Relaxed surfaces of GdAsTe (Pnma)

Miller indices refer to the conventional cell with roughly a = 7.6 Å, b = 4.1 Å, c = 10.0 Å. A slab's termination, or an adsorbate's site, needn't be the most stable one. Unless it was free, the lattice is the bulk crystal's, which may come from another functional.

A (101) slab (8 As, 8 Gd and 8 Te atoms), relaxed in r2SCAN:
24
Lattice="4.0794 0 0 0 12.594 0 0 0 26.7463" pbc="T T F"
Te 3.06 6.431 7.58
Gd 1.02 4.19 8.113
Te 1.02 1.137 8.674
As 3.06 10.211 9.451
Gd 1.02 7.737 9.712
As 3.06 3.205 10.051
As 1.02 4.749 10.826
Gd 3.06 0.244 10.918
As 1.02 10.384 11.063
Te 3.06 7.105 11.96
Te 1.02 1.569 13.014
Gd 3.06 3.942 12.975
Te 3.06 11.025 13.733
Gd 1.02 8.652 13.772
Te 1.02 5.488 14.787
As 3.06 2.21 15.684
Gd 1.02 12.35 15.829
As 3.06 7.844 15.921
As 1.02 9.388 16.697
Gd 3.06 4.857 17.035
As 1.02 2.383 17.295
Te 3.06 11.457 18.073
Gd 3.06 8.404 18.634
Te 1.02 6.163 19.168

A (212) slab (20 As, 20 Gd and 20 Te atoms), relaxed in r2SCAN:
60
Lattice="11.1626 0 0 -5.1992 11.4708 0 0 0 28.1524" pbc="T T F"
Te 6.27 4.515 7.659
Gd -1.914 4.52 8.288
Te 0.752 6.238 8.467
Gd 3.948 6.083 9.043
As -0.292 2.214 9.064
As -2.568 7.388 9.116
As 8.576 1.566 9.251
As 6.277 7.997 9.64
Te 3.044 9.184 9.622
Gd -0.094 9.088 9.688
Te 3.271 3.216 9.998
Gd 5.481 11.051 10.401
Gd 6.359 3.192 10.452
Te -2.471 10.872 10.626
Te 8.871 5.014 11.191
Gd 0.906 4.729 11.308
As 5.71 6.193 11.369
As 5.835 0.189 11.569
As 8.237 1.058 11.725
As 3.251 6.708 11.962
Gd -3.057 8.105 12.002
Te 0.111 7.737 12.318
Te 0.301 1.89 12.521
Gd 3.422 1.78 12.78
Gd 2.548 9.651 12.769
Te 5.653 9.614 13.197
Te 5.869 3.656 13.485
As 2.722 4.823 13.702
Gd 9.03 3.371 13.817
As -2.331 10.379 14.052
As 0.114 11.211 14.101
Gd 5.115 6.748 14.336
As 0.26 5.297 14.451
Te -2.887 6.463 14.667
Te 8.492 0.506 14.956
Gd 0.434 0.468 15.384
Gd -0.44 8.339 15.373
Te 2.681 8.229 15.632
Te 2.871 2.382 15.835
Gd 6.039 2.014 16.15
As -0.269 3.412 16.191
As 5.908 9.062 16.428
As -2.853 9.93 16.584
As 8.434 3.926 16.783
Gd 2.076 5.391 16.845
Te 5.274 5.105 16.962
Te 0.254 10.718 17.527
Gd 7.786 6.928 17.7
Gd 3.465 10.539 17.751
Te -0.289 6.903 18.155
Te -0.062 0.936 18.531
Gd 3.076 1.031 18.465
As 7.867 2.123 18.513
As 5.568 8.553 18.901
As 5.55 2.732 19.037
Gd -0.967 4.036 19.11
As 3.274 7.905 19.089
Te 2.23 3.881 19.686
Gd 4.896 5.599 19.864
Te 7.874 5.605 20.493

A (210) slab (16 As, 16 Gd and 16 Te atoms), relaxed in r2SCAN:
48
Lattice="10.0286 0 0 0 11.1626 0 0 0 24.8987" pbc="T T F"
Te 8.492 5.534 7.865
Te 6.552 11.115 7.864
Gd 6.565 3.1 8.035
Gd 8.478 8.682 8.035
Te 3.524 2.298 8.319
As 4.648 5.555 8.324
Te 1.491 7.879 8.319
As 0.367 11.137 8.325
As 9.625 2.32 8.516
As 5.418 7.902 8.516
Gd 1.546 4.733 8.84
Gd 3.469 10.314 8.84
Gd 8.402 0.472 10.519
Gd 6.641 6.054 10.519
As 0.357 2.878 10.884
As 4.657 8.46 10.884
Te 6.528 2.927 10.996
Te 8.515 8.508 10.996
Te 3.502 5.274 11.208
As 9.618 5.313 11.234
Te 1.512 10.855 11.207
As 5.425 10.895 11.234
Gd 3.461 2.138 11.497
Gd 1.553 7.72 11.497
Gd 8.476 3.443 13.402
Gd 6.568 9.024 13.402
As 4.604 0.268 13.664
Te 8.516 0.307 13.691
As 0.411 5.849 13.664
Te 6.527 5.889 13.691
Te 1.514 2.654 13.903
Te 3.501 8.236 13.903
As 5.372 2.703 14.015
As 9.671 8.284 14.015
Gd 3.388 5.109 14.38
Gd 1.626 10.69 14.38
Gd 6.56 0.848 16.058
Gd 8.483 6.43 16.059
As 4.611 3.261 16.383
As 0.404 8.842 16.383
As 9.662 0.026 16.575
Te 8.538 3.283 16.579
As 5.381 5.607 16.574
Te 6.505 8.865 16.579
Gd 1.551 2.481 16.864
Gd 3.464 8.062 16.864
Te 3.478 0.048 17.034
Te 1.537 5.629 17.035

A (102) slab (12 As, 12 Gd and 12 Te atoms, net moment 0.4 μB), relaxed in r2SCAN with the first 12 atoms held:
36
Lattice="4.0794 0 0 0 18.2406 0 0 0 27.5288" pbc="T T F"
As 3.06 8.307 11.878
As 1.02 9.933 12.011
Te 3.06 12.577 12.427
Te 3.06 16.869 12.834
As 3.06 2.799 13.318
Gd 1.02 14.635 13.678
Gd 3.06 5.772 13.848
Gd 1.02 0.591 14.23
Gd 3.06 9.969 14.399
As 1.02 3.564 14.76
Te 1.02 7.735 15.243
Te 1.02 12.027 15.65
As 1.02 3.239 7.607
As 3.06 1.753 7.874
Te 3.06 6.269 8.153
Te 3.06 10.56 8.571
As 3.06 14.878 8.958
Gd 1.02 8.226 9.45
Gd 3.06 17.724 9.837
Gd 1.02 12.395 10.021
Gd 3.06 3.771 10.077
As 1.02 15.421 10.454
Te 1.02 1.503 11.116
Te 1.02 5.716 11.518
As 3.06 14.718 16.054
As 1.02 16.316 16.168
Te 3.06 0.712 16.546
As 3.06 9.429 17.7
Gd 1.02 2.562 17.846
Gd 3.06 12.365 18.067
Gd 1.02 7.234 18.225
Te 3.06 4.91 18.385
Gd 3.06 16.494 18.601
As 1.02 9.939 19.152
Te 1.02 14.205 19.533
Te 1.02 0.285 19.829

A (111) slab (16 As, 16 Gd and 16 Te atoms), relaxed in r2SCAN:
48
Lattice="8.6416 0 0 1.9258 10.654 0 0 0 28.1287" pbc="T T F"
Te 4.403 9.987 7.727
As 4.865 0.508 7.914
As 1.857 6.691 8.059
Gd 8.273 4.83 8.595
Gd 9.418 9.581 8.693
Te 5.231 4.305 8.86
Te 7.187 7.608 8.906
Gd 3.059 2.112 9.487
Gd 4.234 7.377 9.598
Te 8.555 1.861 9.744
As 2.092 5.236 10.027
As 5.366 0.456 10.358
As 5.085 10.061 11.105
Te 2.02 8.845 11.342
As 8.498 5.545 11.426
Gd 6.343 3.272 11.67
Gd 7.541 8.476 11.945
Te 3.274 3.117 12.408
Te 5.355 6.308 12.361
Gd 1.049 0.935 12.779
Gd 2.296 6.187 13.023
Te 6.632 0.617 13.396
As 8.785 3.934 13.398
As 5.413 9.997 13.663
As 3.228 8.883 14.466
As 6.572 4.293 14.731
Te 8.725 7.609 14.733
Gd 4.42 2.039 15.106
Gd 5.666 7.291 15.349
Te 3.441 5.109 15.721
Te 1.361 1.918 15.767
Gd 9.742 10.404 16.184
Gd 9.014 4.954 16.458
As 6.859 2.681 16.703
Te 6.621 10.035 16.787
As 3.556 8.819 17.024
As 9.991 7.77 17.771
As 4.624 2.991 18.101
Te 6.802 6.365 18.385
Gd 2.482 0.85 18.531
Gd 3.656 6.114 18.642
Te 8.17 0.618 19.222
Te 1.485 3.921 19.269
Gd 7.865 9.299 19.436
Gd 7.084 3.397 19.534
As 4.859 1.536 20.069
As 1.85 7.718 20.215
Te 4.238 8.893 20.402

A (112) slab (16 As, 16 Gd and 16 Te atoms), relaxed in r2SCAN:
48
Lattice="8.6416 0 0 3.8515 12.3413 0 0 0 26.1116" pbc="T T F"
Te 8.96 8.919 8.048
Gd 3.349 9.065 8.025
As 5.274 11.184 8.033
Te 3.829 6.113 8.315
Gd 6.91 6.592 8.347
As 9.098 4.864 8.389
Te 4.021 2.087 8.59
Te 11.517 12.119 8.844
As 7.088 3.579 8.9
Gd 1.02 2.133 9.29
As 5.83 9.325 9.586
Gd 7.977 11.608 9.68
Gd 10.171 6.942 10.518
Gd 4.884 4.409 10.866
As 3.627 9.288 10.919
Te 7.097 6.717 11.297
As 7.299 2.762 11.362
Te 1.898 4.02 11.559
Te 2.006 0.22 11.686
As 5.132 1.454 11.754
Te 9.253 9.849 11.979
Gd 11.433 12.109 12.145
As 3.975 7.217 12.377
Gd 6.146 9.572 12.613
Gd 8.273 4.865 13.498
As 10.443 7.222 13.735
Gd 2.986 2.33 13.968
Te 5.166 4.589 14.133
As 5.434 0.643 14.357
Te 8.562 1.877 14.427
Te 3.879 10.417 14.552
Te 7.322 7.721 14.815
As 7.119 11.675 14.751
As 2.15 5.15 15.193
Gd 9.535 10.029 15.246
Gd 4.248 7.495 15.594
Gd 6.442 2.829 16.432
As 8.588 5.114 16.525
Gd 4.757 12.303 16.822
As 7.332 10.858 17.213
Te 2.899 2.319 17.271
Te 6.547 0.009 17.524
As 5.321 9.572 17.722
Gd 7.509 7.845 17.765
Te 10.59 8.324 17.797
As 9.143 3.256 18.08
Gd 2.429 5.372 18.087
Te 5.46 5.517 18.065

A (013) slab (16 As, 16 Gd and 16 Te atoms), relaxed in r2SCAN:
48
Lattice="7.6181 0 0 0 15.8224 0 0 0 24.699" pbc="T T F"
Te 4.467 3.234 7.623
Te 6.961 11.145 7.623
As 7.249 0.673 7.903
As 4.178 8.584 7.903
Gd 5.572 6.023 8.146
Gd 5.855 13.934 8.146
Te 0.546 4.549 9.048
As 2.949 6.832 8.969
Te 3.263 12.46 9.048
As 0.86 14.743 8.969
Gd 2.051 1.866 9.091
Gd 1.758 9.777 9.091
Te 4.48 0.136 10.211
Te 6.948 8.048 10.211
Gd 5.835 2.934 10.401
Gd 5.592 10.846 10.401
As 4.465 5.728 10.833
As 6.962 13.639 10.833
As 3.073 3.706 11.43
As 0.736 11.617 11.43
Gd 1.658 6.515 11.647
Gd 2.151 14.426 11.647
Te 0.704 1.437 11.847
Te 3.105 9.348 11.847
Te 6.914 4.873 12.852
Te 4.513 12.785 12.852
Gd 5.467 7.707 13.052
Gd 5.96 15.618 13.052
As 4.545 2.605 13.27
As 6.882 10.516 13.27
As 3.153 0.583 13.867
As 0.656 8.494 13.867
Gd 1.783 3.376 14.298
Gd 2.026 11.288 14.298
Te 3.139 6.174 14.489
Te 0.671 14.086 14.489
Gd 5.567 4.445 15.608
Gd 5.86 12.356 15.608
Te 7.072 1.762 15.652
As 6.758 7.39 15.73
Te 4.355 9.673 15.652
As 4.669 15.301 15.73
Gd 2.046 0.288 16.553
Gd 1.763 8.199 16.553
As 0.368 5.638 16.796
As 3.441 13.549 16.796
Te 3.152 3.077 17.077
Te 0.657 10.988 17.077

A (213) slab (20 As, 20 Gd and 20 Te atoms), relaxed in r2SCAN with the first 24 atoms held:
60
Lattice="11.1626 0 0 -2.2175 13.0512 0 0 0 26.8138" pbc="T T F"
Te 6.048 11.378 11.413
As 8.82 2.261 11.573
As 0.125 3.084 11.809
Te 0.68 7.018 11.969
Gd 3.813 6.717 12.195
Gd 10.714 0.047 12.369
As 8.688 8.117 12.377
Te 0.467 12.93 12.706
Te 3.279 3.685 12.816
As 6.22 8.498 13.144
Gd 6.412 3.516 13.153
Gd -0.067 9.898 13.326
Te 3.066 9.596 13.553
As 5.838 0.479 13.712
As 8.306 1.303 13.948
Te 8.861 5.237 14.108
Gd 0.831 4.935 14.335
As 5.706 6.335 14.516
Gd 5.514 11.317 14.508
Te 8.648 11.148 14.845
Te 0.298 1.903 14.955
Gd 3.431 1.735 15.292
As 3.239 6.716 15.284
Gd 8.114 8.116 15.465
Te 6.73 10.543 7.518
Gd -1.525 10.398 8.206
Te 9.283 7.286 8.357
As 3.358 11.141 8.362
As 1.023 11.837 8.885
Gd 8.149 0.05 9.095
Gd 1.096 6.997 9.056
Te 0.08 0.248 9.194
Te 3.698 8.653 9.306
As 0.435 3.991 9.445
As 2.741 4.758 9.422
Gd 6.844 8.537 10.02
Te 5.73 1.593 10.294
Gd 2.553 1.924 10.256
As 0.487 9.859 10.317
Te 6.242 5.518 10.565
Gd 9.341 5.343 11.026
As 9.208 10.298 11.08
Gd 2.887 11.703 11.215
Te 0.112 7.866 15.673
As 0.798 11.809 15.864
As 3.168 12.696 16.112
Te 5.844 3.505 16.276
Gd 9.003 3.304 16.47
As 2.68 4.591 16.629
Gd 2.658 9.526 16.688
Te 5.732 9.416 17.023
As 0.348 4.958 17.316
Gd -1.89 12.7 17.259
Te 8.602 0.431 17.422
Gd 5.06 6.422 17.524
Te 8.208 6.133 18.032
As 0.558 11.019 18.26
As -1.663 10.104 18.407
Gd -0.234 7.614 18.615
Te 2.744 7.683 19.182

A (213) slab (20 As, 20 Gd and 20 Te atoms, net moment 0.3 μB), relaxed in r2SCAN with the first 24 atoms held:
60
Lattice="11.1626 0 0 -2.2175 13.0512 0 0 0 26.8138" pbc="T T F"
Te 6.048 11.378 11.413
As 8.82 2.261 11.573
As 0.125 3.084 11.809
Te 0.68 7.018 11.969
Gd 3.813 6.717 12.195
Gd 10.714 0.047 12.369
As 8.688 8.117 12.377
Te 0.467 12.93 12.706
Te 3.279 3.685 12.816
As 6.22 8.498 13.144
Gd 6.412 3.516 13.153
Gd -0.067 9.898 13.326
Te 3.066 9.596 13.553
As 5.838 0.479 13.712
As 8.306 1.303 13.948
Te 8.861 5.237 14.108
Gd 0.831 4.935 14.335
As 5.706 6.335 14.516
Gd 5.514 11.317 14.508
Te 8.648 11.148 14.845
Te 0.298 1.903 14.955
Gd 3.431 1.735 15.292
As 3.239 6.716 15.284
Gd 8.114 8.116 15.465
Te 6.727 10.538 7.519
Gd -1.527 10.404 8.208
Te 9.285 7.286 8.356
As 3.362 11.144 8.367
As 1.025 11.837 8.884
Gd 8.148 0.049 9.093
Gd 1.094 6.999 9.06
Te 0.077 0.252 9.189
Te 3.698 8.65 9.298
As 2.748 4.744 9.428
As 0.441 3.999 9.452
Gd 6.843 8.538 10.023
Te 5.73 1.593 10.296
Gd 2.552 1.908 10.261
As 0.487 9.859 10.316
Te 6.238 5.517 10.564
Gd 9.337 5.347 11.028
As 9.205 10.296 11.079
Gd 2.886 11.701 11.22
Te 0.117 7.837 15.649
As 0.771 11.784 15.824
As 3.139 12.684 16.105
Te 5.834 3.51 16.268
Gd 8.991 3.312 16.464
As 2.677 4.599 16.633
Gd 2.631 9.522 16.687
Te 5.72 9.417 17.019
As 0.34 4.985 17.298
Gd -1.893 12.688 17.271
Te 8.568 0.422 17.352
Gd 5.055 6.434 17.528
Te 8.2 6.111 18.029
As 0.454 10.989 18.224
As 9.37 10.051 18.295
Gd -0.274 7.669 18.595
Te 2.723 7.682 19.167

A (203) slab (20 As, 20 Gd and 20 Te atoms, net moment 0.3 μB), relaxed in r2SCAN with the first 24 atoms held:
60
Lattice="4.0794 0 0 0 30.4076 0 0 0 29.07" pbc="T T F"
Gd 3.06 30.137 12.19
Te 1.02 18.017 12.325
Te 3.06 10.86 12.715
As 1.02 27.824 12.789
As 3.06 20.578 13.101
Gd 1.02 8.531 13.243
Gd 3.06 3.81 13.315
As 1.02 22.171 13.456
Te 1.02 1.481 13.842
As 3.06 14.924 13.768
Te 3.06 24.732 14.233
Gd 1.02 12.612 14.367
Gd 3.06 17.796 14.703
Te 1.02 5.676 14.837
Te 3.06 28.927 15.228
As 1.02 15.483 15.302
As 3.06 8.237 15.614
Gd 3.06 21.877 15.827
Gd 1.02 26.597 15.755
As 1.02 9.83 15.969
As 3.06 2.584 16.281
Te 1.02 19.548 16.355
Te 3.06 12.391 16.745
Gd 1.02 0.271 16.88
Te 3.06 5.094 7.537
Gd 1.02 2.994 8.53
As 3.06 9.253 8.537
Te 3.06 18.946 9.168
Gd 1.02 6.767 9.348
Te 1.02 0.165 9.765
Gd 3.06 11.811 9.839
As 1.02 9.581 10.034
Te 1.02 14.128 9.953
Te 3.06 23.21 10.124
As 3.06 2.422 10.626
Gd 1.02 20.811 10.686
Gd 3.06 16.396 10.789
As 1.02 4.114 11.051
As 3.06 27.33 11.233
Te 3.06 6.721 11.699
Gd 1.02 24.876 11.841
Gd 3.06 5.528 17.226
Te 1.02 23.654 17.372
Te 3.06 16.471 17.67
As 1.02 3.071 17.838
As 3.06 26.234 18.005
Gd 3.06 9.576 18.39
Gd 1.02 14.095 18.412
As 1.02 27.938 18.445
Te 1.02 7.17 18.934
As 3.06 20.622 18.941
Gd 1.02 18.275 19.213
Te 3.06 30.182 19.303
Gd 3.06 23.488 19.701
Te 1.02 11.348 19.972
As 1.02 20.984 20.489
Gd 3.06 27.319 20.528
As 3.06 14.287 20.932
As 1.02 15.796 20.871
Te 1.02 25.197 21.485

A (103) slab (16 As, 16 Gd and 16 Te atoms), relaxed in r2SCAN:
48
Lattice="4.0794 0 0 0 24.9579 0 0 0 26.1306" pbc="T T F"
Te 1.02 18.882 7.349
As 3.06 13.898 7.697
Te 3.06 9.727 7.934
Gd 3.06 16.683 8.122
As 1.02 2.703 8.191
Te 3.06 5.545 8.237
Gd 3.06 21.045 8.238
Te 1.02 23.251 8.427
As 3.06 1.254 8.619
As 1.02 14.653 9.019
Gd 1.02 11.723 9.12
Gd 1.02 7.651 9.22
Gd 3.06 3.409 10.582
Gd 3.06 24.073 10.82
Te 3.06 16.932 11.125
As 3.06 21.015 11.067
Te 3.06 12.455 11.43
As 1.02 9.766 11.529
Te 1.02 5.543 11.598
As 3.06 8.165 11.63
Te 1.02 1.319 11.987
Gd 1.02 14.711 12.287
Gd 1.02 19.016 12.294
As 1.02 22.072 12.294
As 3.06 2.889 13.838
Gd 3.06 5.944 13.838
Gd 3.06 10.248 13.846
Te 3.06 23.641 14.145
As 1.02 16.794 14.502
Te 3.06 19.417 14.534
As 3.06 15.193 14.604
Te 1.02 12.504 14.703
Te 1.02 8.027 15.008
As 1.02 3.946 15.065
Gd 1.02 0.887 15.312
Gd 1.02 21.551 15.55
Gd 3.06 17.308 16.913
Gd 3.06 13.236 17.013
As 3.06 10.306 17.114
As 1.02 23.706 17.513
Te 3.06 1.709 17.704
Gd 1.02 3.915 17.894
Te 1.02 19.414 17.895
As 3.06 22.257 17.942
Gd 1.02 8.276 18.011
Te 1.02 15.232 18.199
As 1.02 11.061 18.436
Te 3.06 6.077 18.785

A (014) slab (20 As, 20 Gd and 20 Te atoms, net moment 0.5 μB), relaxed in r2SCAN with the first 24 atoms held:
60
Lattice="7.6181 0 0 0 19.1531 0 0 0 26.7126" pbc="T T F"
As 0.716 15.454 11.42
Gd 5.868 3.515 11.473
Te 3.153 13.137 11.547
Te 6.962 8.604 11.962
Gd 2.059 18.226 12.036
As 4.525 6.287 12.088
As 3.094 4.139 12.488
Gd 5.559 11.354 12.541
Te 0.656 1.823 12.615
Te 4.465 16.443 13.03
Gd 1.75 6.911 13.104
As 6.903 14.126 13.156
Gd 5.868 0.04 13.609
As 0.716 11.978 13.556
Te 3.153 9.661 13.683
Te 6.962 5.128 14.098
As 4.525 2.812 14.224
Gd 2.059 14.75 14.172
As 3.094 0.664 14.624
Gd 5.559 7.878 14.677
Te 0.656 17.5 14.751
Gd 1.75 3.436 15.24
Te 4.465 12.967 15.166
As 6.903 10.651 15.292
Te 6.94 15.529 7.612
As 4.1 12.693 7.868
As 3.023 10.684 8.304
Gd 5.814 18.204 8.499
As 7.216 1.629 8.632
Te 4.517 4.16 8.699
Gd 1.629 13.964 8.923
Te 3.246 16.567 9.159
As 0.822 18.89 9.436
Gd 5.665 6.834 9.493
Te 6.953 12.006 9.755
Gd 2.043 2.621 9.961
As 4.519 9.635 10.015
Te 0.582 5.316 10.317
Gd 5.588 14.789 10.312
As 3.05 7.593 10.391
Te 4.443 0.763 10.843
Gd 1.758 10.403 11.041
As 6.913 17.532 11.116
As 0.688 8.56 15.587
Gd 5.836 15.741 15.635
Te 3.179 6.194 15.857
Gd 2.021 11.278 16.317
As 4.621 18.503 16.31
Te 7.069 1.633 16.385
Gd 5.575 4.283 16.757
As 3.355 16.525 16.874
Te 0.586 14.094 16.986
Gd 1.998 0.025 17.191
As 6.784 7.214 17.323
Te 4.304 9.58 17.622
Gd 6.141 11.956 17.728
Te 3.126 2.747 17.996
As 0.409 5.275 18.007
Gd 1.784 7.824 18.202
Te 0.753 10.57 19.11

A (113) slab (20 As, 20 Gd and 20 Te atoms), relaxed in r2SCAN with the first 24 atoms held:
60
Lattice="8.6416 0 0 -2.8643 14.73 0 0 0 27.7215" pbc="T T F"
As 5.927 10.143 11.903
Te 2.516 12.767 12.044
Te 2.023 0.729 12.299
As 7.359 3.312 12.477
Gd 4.913 5.083 12.458
Gd 1.555 7.657 12.587
Gd -0.568 12.341 12.558
Gd 7.58 0.185 12.686
As 5.134 1.956 12.667
Te 1.829 4.539 12.846
Te 7.112 7.231 13.101
As 3.702 9.855 13.241
As 4.001 7.509 14.352
Te 0.591 10.133 14.492
Te 5.874 12.825 14.747
As 5.433 0.678 14.926
Gd 2.987 2.449 14.907
Gd -0.371 5.023 15.035
Gd 6.148 9.707 15.006
Gd 2.79 12.281 15.135
As 0.344 14.052 15.116
Te -0.097 1.905 15.294
Te 5.187 4.597 15.549
As 1.776 7.221 15.69
Te 5.481 9.697 7.857
Gd 5.327 12.67 7.957
Te 2.339 12.617 8.11
As 1.389 0.154 8.498
As -0.049 5.487 9.184
Te 7.654 0.888 9.508
As -0.862 12.671 9.539
Te 4.189 3.156 9.622
Gd 6.662 7.799 9.982
Gd 4.178 0.106 10.088
Gd 3.418 10.292 10.114
Gd 1.08 2.994 10.309
As 6.835 4.685 10.408
Te 3.659 7.117 10.355
Te 0.401 9.69 10.497
As 5.608 12.46 10.887
As 2.092 4.884 16.687
Te -1.391 7.504 16.85
Te 3.82 10.113 17.127
Gd -1.776 14.653 17.332
As 0.622 12.822 17.42
Gd 0.849 9.542 17.533
As -1.447 11.399 17.462
Gd 6.381 2.403 17.563
Gd 4.206 7.032 17.57
Te 3.397 1.837 18.022
As -0.137 4.568 18.054
Te 3.906 14.058 18.218
As 0.094 2.466 19.231
Gd 5.074 11.542 19.4
Gd 2.327 4.276 19.53
Te 5.364 4.857 19.613
Gd -1.062 6.973 19.755
Te 1.985 7.452 19.812
As -0.979 10.306 19.767
As 5.663 8.929 20.255
